Relaxed structures: P3121 Se(10-10) on P-4m2 AlGaAs2(100) [zincblende (110)]

4 cells of Se(10-10) on 4 of AlGaAs2(100), with [1-21-3] along [011]; the film is strained by +4.8% and −0.3% in the plane and −2.3% along its normal. The learned potential PET-MAD placed the film on the substrate, for up to three pairs of terminations. DFT then relaxed up to 6 Å on each side of the interface, with the rest of the substrate held and the rest of the film rigid, and the same atoms of each slab alone.

The strained slab of P3121 Se(10-10) alone (Se72), relaxed in r2SCAN+rVV10:
72
Lattice="3.9959 5.6719 0 -11.9877 5.6719 0 0 0 33.6" pbc="T T F"
Se -0.463 0.421 6.89
Se -6.458 3.256 6.89
Se -1.463 4.674 6.89
Se -7.456 7.51 6.89
Se 0.868 2.204 7.703
Se -5.127 5.039 7.702
Se -0.131 6.457 7.703
Se -6.125 9.293 7.703
Se -3.077 4.056 8.528
Se 1.919 5.474 8.528
Se -9.069 6.892 8.529
Se -4.075 8.309 8.529
Se -0.905 2.345 10.532
Se -6.899 5.18 10.532
Se -1.904 6.599 10.532
Se -7.898 9.434 10.532
Se -4.598 2.778 11.338
Se 0.396 4.196 11.338
Se -10.592 5.614 11.338
Se -5.597 7.032 11.338
Se -2.56 1.8 12.177
Se -8.554 4.636 12.177
Se -3.559 6.054 12.177
Se -9.552 8.89 12.177
Se -1.401 4.421 14.15
Se 3.594 5.839 14.15
Se -7.395 7.256 14.15
Se -2.4 8.675 14.15
Se 0.913 2.012 14.955
Se -5.081 4.848 14.955
Se -0.086 6.266 14.955
Se -6.08 9.101 14.955
Se -3.059 3.927 15.825
Se 1.936 5.345 15.825
Se -9.053 6.763 15.825
Se -4.058 8.181 15.825
Se -0.902 2.294 17.799
Se -6.896 5.13 17.799
Se -1.901 6.548 17.799
Se -7.894 9.383 17.799
Se -4.581 2.721 18.604
Se 0.413 4.139 18.604
Se -10.575 5.557 18.604
Se -5.58 6.975 18.604
Se -2.56 1.8 19.474
Se -8.554 4.636 19.474
Se -3.559 6.054 19.474
Se -9.552 8.89 19.474
Se -1.401 4.421 21.447
Se 3.594 5.839 21.447
Se -7.395 7.256 21.447
Se -2.4 8.675 21.447
Se 0.913 2.012 22.253
Se -5.081 4.848 22.253
Se -0.086 6.266 22.253
Se -6.08 9.101 22.253
Se -3.05 3.921 23.097
Se 1.945 5.339 23.097
Se -9.044 6.757 23.097
Se -4.049 8.175 23.097
Se -0.849 2.182 25.188
Se -6.842 5.018 25.188
Se -1.848 6.436 25.188
Se -7.841 9.272 25.188
Se -4.558 2.572 26.099
Se 0.437 3.99 26.099
Se -10.552 5.408 26.099
Se -5.557 6.826 26.099
Se -2.505 1.687 26.843
Se -8.499 4.523 26.843
Se -3.504 5.941 26.843
Se -9.498 8.777 26.843

The interface (Al24As48Ga24Se72), relaxed in r2SCAN+rVV10:
168
Lattice="3.9959 5.6719 0 -11.9877 5.6719 0 0 0 60.48" pbc="T T F"
As -0.009 1.241 7.831
As -8.001 6.913 7.831
As -4.005 6.913 7.831
As -0.009 6.913 7.831
Al -2.006 2.427 8.488
Al -9.998 8.099 8.488
Al -6.002 8.099 8.488
Al -2.006 8.099 8.488
Ga 0 0.022 9.978
Ga -7.992 5.694 9.978
Ga -3.996 5.694 9.978
Ga 0 5.694 9.978
As -5.995 4.26 10.07
As -1.999 4.26 10.07
As 1.997 4.26 10.07
As -5.995 9.932 10.07
As -0.003 1.405 12.045
As -7.995 7.076 12.045
As -3.999 7.076 12.045
As -0.003 7.076 12.045
Al -2 2.828 12.07
Al -9.992 8.499 12.07
Al -5.996 8.499 12.07
Al -2 8.5 12.07
Ga 0 0 14.056
As -5.994 4.251 14.056
As -1.998 4.251 14.056
As 1.998 4.251 14.056
Ga -7.992 5.672 14.056
Ga -3.996 5.672 14.056
Ga 0 5.672 14.056
As -5.994 9.923 14.056
As 0 1.421 16.054
Al -5.994 2.836 16.054
Al -1.998 2.836 16.054
Al 1.998 2.836 16.054
As -7.992 7.093 16.054
As -3.996 7.093 16.054
As 0 7.093 16.054
Al -5.994 8.508 16.054
Ga 0 0 18.052
As -5.994 4.251 18.052
As -1.998 4.251 18.052
As 1.998 4.251 18.052
Ga -7.992 5.672 18.052
Ga -3.996 5.672 18.052
Ga 0 5.672 18.052
As -5.994 9.923 18.052
As 0 1.421 20.049
Al -5.994 2.836 20.049
Al -1.998 2.836 20.049
Al 1.998 2.836 20.049
As -7.992 7.093 20.049
As -3.996 7.093 20.049
As 0 7.093 20.049
Al -5.994 8.508 20.049
Ga 0 0 22.047
As -5.994 4.251 22.047
As -1.998 4.251 22.047
As 1.998 4.251 22.047
Ga -7.992 5.672 22.047
Ga -3.996 5.672 22.047
Ga 0 5.672 22.047
As -5.994 9.923 22.047
As 0 1.421 24.045
Al -5.994 2.836 24.045
Al -1.998 2.836 24.045
Al 1.998 2.836 24.045
As -7.992 7.093 24.045
As -3.996 7.093 24.045
As 0 7.093 24.045
Al -5.994 8.508 24.045
As -2.007 4.243 26.028
Ga -3.987 5.665 26.013
Ga -0.012 5.672 26.042
Ga 3.975 5.67 26.032
As -6.015 9.92 26.028
As -5.99 4.244 26.097
As 1.991 4.233 26.055
Ga -7.996 5.664 26.089
As -0.011 1.465 27.995
As -3.989 7.114 27.965
Al -6.025 8.443 27.976
Al -5.993 2.836 28.136
Al -2.016 2.867 28.052
Al 2.014 2.868 28.108
As -0.005 7.094 28.067
As -8.019 7.027 28.169
Ga -0.025 5.224 29.624
Ga 3.838 5.497 29.771
Ga -3.848 5.588 29.837
As -5.998 9.991 29.86
As -2.021 4.03 30.166
As 1.969 4.045 30.235
As -5.912 4.348 30.169
Ga -7.957 5.725 30.357
Se -6.835 8.453 31.514
Se -3.359 6.954 31.771
Se -0.169 0.957 32.151
Se -5.364 3.263 32.316
Se -8.426 5.772 32.783
Se -0.584 5.463 32.941
Se -5.122 7.882 32.983
Se -10.087 7.343 33.101
Se 2.993 4.89 33.558
Se -1.862 3.565 33.692
Se -4.009 4.405 33.979
Se 1.102 5.967 34.51
Se -0.036 3.413 36.243
Se -6.031 6.261 36.225
Se -1.049 7.628 36.228
Se -6.989 10.554 36.187
Se -7.337 4.444 37.003
Se -8.33 8.73 36.951
Se -1.335 1.559 37.089
Se -2.352 5.799 37.053
Se -3.376 2.576 37.858
Se 1.619 3.994 37.858
Se -9.37 5.412 37.858
Se -4.375 6.83 37.858
Se 0.46 1.373 39.832
Se -5.534 4.209 39.832
Se -0.539 5.627 39.832
Se -6.533 8.463 39.832
Se -1.854 3.782 40.637
Se 3.141 5.2 40.637
Se -7.848 6.618 40.637
Se -2.853 8.036 40.637
Se -3.876 4.703 41.507
Se 1.119 6.121 41.507
Se -9.87 7.539 41.507
Se -4.875 8.957 41.507
Se -0.039 3.5 43.48
Se -6.033 6.336 43.48
Se -1.038 7.754 43.48
Se -7.032 10.59 43.48
Se -1.354 1.655 44.285
Se -7.348 4.491 44.285
Se -2.353 5.909 44.285
Se -8.347 8.745 44.285
Se -3.376 2.576 45.155
Se 1.619 3.994 45.155
Se -9.37 5.412 45.155
Se -4.375 6.83 45.155
Se 0.46 1.373 47.129
Se -5.534 4.209 47.129
Se -0.539 5.627 47.129
Se -6.533 8.463 47.129
Se -1.854 3.782 47.934
Se 3.141 5.2 47.934
Se -7.848 6.618 47.934
Se -2.853 8.036 47.934
Se -3.885 4.709 48.778
Se 1.11 6.127 48.778
Se -9.878 7.545 48.778
Se -4.884 8.963 48.778
Se -0.092 3.612 50.87
Se -6.086 6.447 50.87
Se -1.091 7.865 50.87
Se -7.085 10.701 50.87
Se -1.377 1.804 51.781
Se -7.371 4.64 51.781
Se -2.376 6.058 51.781
Se -8.37 8.893 51.781
Se -3.431 2.689 52.525
Se 1.564 4.107 52.525
Se -9.425 5.524 52.525
Se -4.43 6.943 52.525
